Relaxed crystal structures

SrMg5P4 (P-3m1), relaxed in LAK:
{"group": "P-3m1", "cell": {"a": 4.218, "c": 13.829}, "sites": [["Sr", "1a", 0, 0, 0], ["Mg", "1b", 0, 0, 0.5], ["Mg", "2d", "1/3", "2/3", 0.1982], ["Mg", "2d", "1/3", "2/3", 0.6662], ["P", "2d", "1/3", "2/3", 0.3886], ["P", "2d", "1/3", "2/3", 0.8573]]}

NaSrP (P63/mmc), relaxed in LAK:
{"group": "P6_3/mmc", "cell": {"a": 4.727, "c": 7.802}, "sites": [["Sr", "2a", 0, 0, 0], ["Na", "2d", "1/3", "2/3", 0.75], ["P", "2c", "1/3", "2/3", 0.25]]}

SrMg5P4 (I-4m2), relaxed in LAK:
{"group": "I-4m2", "cell": {"a": 4.187, "c": 25.476}, "sites": [["Sr", "2a", 0, 0, 0], ["Mg", "2c", 0, 0.5, 0.25], ["Mg", "4f", 0, 0.5, 0.1279], ["Mg", "4f", 0, 0.5, 0.6329], ["P", "4e", 0, 0, 0.4284], ["P", "4e", 0, 0, 0.1878]]}

SrZn5P4 (I-4m2), relaxed in LAK:
{"group": "I-4m2", "cell": {"a": 3.992, "c": 24.794}, "sites": [["Sr", "2a", 0, 0, 0], ["Zn", "2c", 0, 0.5, 0.25], ["Zn", "4f", 0, 0.5, 0.1282], ["Zn", "4f", 0, 0.5, 0.6375], ["P", "4e", 0, 0, 0.4273], ["P", "4e", 0, 0, 0.1917]]}

K2SrP6 (P6/mmm), relaxed in LAK:
{"group": "P6/mmm", "cell": {"a": 7.982, "c": 4.699}, "sites": [["Sr", "1b", 0, 0, 0.5], ["K", "2d", "1/3", "2/3", 0.5], ["P", "6l", 0.1561, 0.3122, 0]]}

K2SrP6 (P-6m2), relaxed in LAK:
{"group": "P-6m2", "cell": {"a": 7.687, "c": 4.76}, "sites": [["K", "1b", 0, 0, 0.5], ["Sr", "1d", "1/3", "2/3", 0.5], ["K", "1f", "2/3", "1/3", 0.5], ["P", "3j", 0.1612, 0.8388, 0], ["P", "3j", 0.8369, 0.1631, 0]]}

K2SrP6 (R-3m), relaxed in LAK:
{"group": "R-3m", "cell": {"a": 7.843, "c": 13.879}, "sites": [["Sr", "3b", 0, 0, 0.5], ["K", "6c", 0, 0, 0.184], ["P", "18h", 0.1571, 0.8429, 0.0087]]}

LiSrP (P-6m2), relaxed in LAK:
{"group": "P-6m2", "cell": {"a": 4.289, "c": 4.275}, "sites": [["Sr", "1a", 0, 0, 0], ["Li", "1f", "2/3", "1/3", 0.5], ["P", "1d", "1/3", "2/3", 0.5]]}

SrCa5P4 (P-3m1), relaxed in LAK:
{"group": "P-3m1", "cell": {"a": 4.681, "c": 14.654}, "sites": [["Sr", "1a", 0, 0, 0], ["Ca", "1b", 0, 0, 0.5], ["Ca", "2d", "1/3", "2/3", 0.1829], ["Ca", "2d", "1/3", "2/3", 0.6658], ["P", "2d", "1/3", "2/3", 0.3876], ["P", "2d", "1/3", "2/3", 0.8722]]}

SrCa5P4 (P-3m1), relaxed in HSE06:
{"group": "P-3m1", "cell": {"a": 4.688, "c": 14.514}, "sites": [["Sr", "1a", 0, 0, 0], ["Ca", "1b", 0, 0, 0.5], ["Ca", "2d", "1/3", "2/3", 0.182], ["Ca", "2d", "1/3", "2/3", 0.6643], ["P", "2d", "1/3", "2/3", 0.3891], ["P", "2d", "1/3", "2/3", 0.8731]]}

SrCa5P4 (P2/m), relaxed in LAK:
{"group": "P2/m", "cell": {"a": 8.112, "b": 4.674, "c": 7.355, "beta": 89.9}, "sites": [["Sr", "1a", 0, 0, 0], ["Ca", "1e", 0.5, 0.5, 0], ["Ca", "2m", 0.335, 0, 0.6499], ["Ca", "2n", 0.8314, 0.5, 0.6508], ["P", "2m", 0.3365, 0, 0.2368], ["P", "2n", 0.8312, 0.5, 0.2445]]}

SrCa5P4 (C2), relaxed in LAK:
{"group": "C2", "cell": {"a": 12.709, "b": 7.417, "c": 7.788, "beta": 124.83}, "sites": [["Sr", "2a", 0, 0, 0], ["Ca", "2b", 0, 0.0885, 0.5], ["Ca", "4c", 0.1441, 0.4443, 0.0015], ["Ca", "4c", 0.1445, 0.6503, 0.5016], ["P", "4c", 0.1076, 0.302, 0.3258], ["P", "4c", 0.1106, 0.789, 0.8138]]}
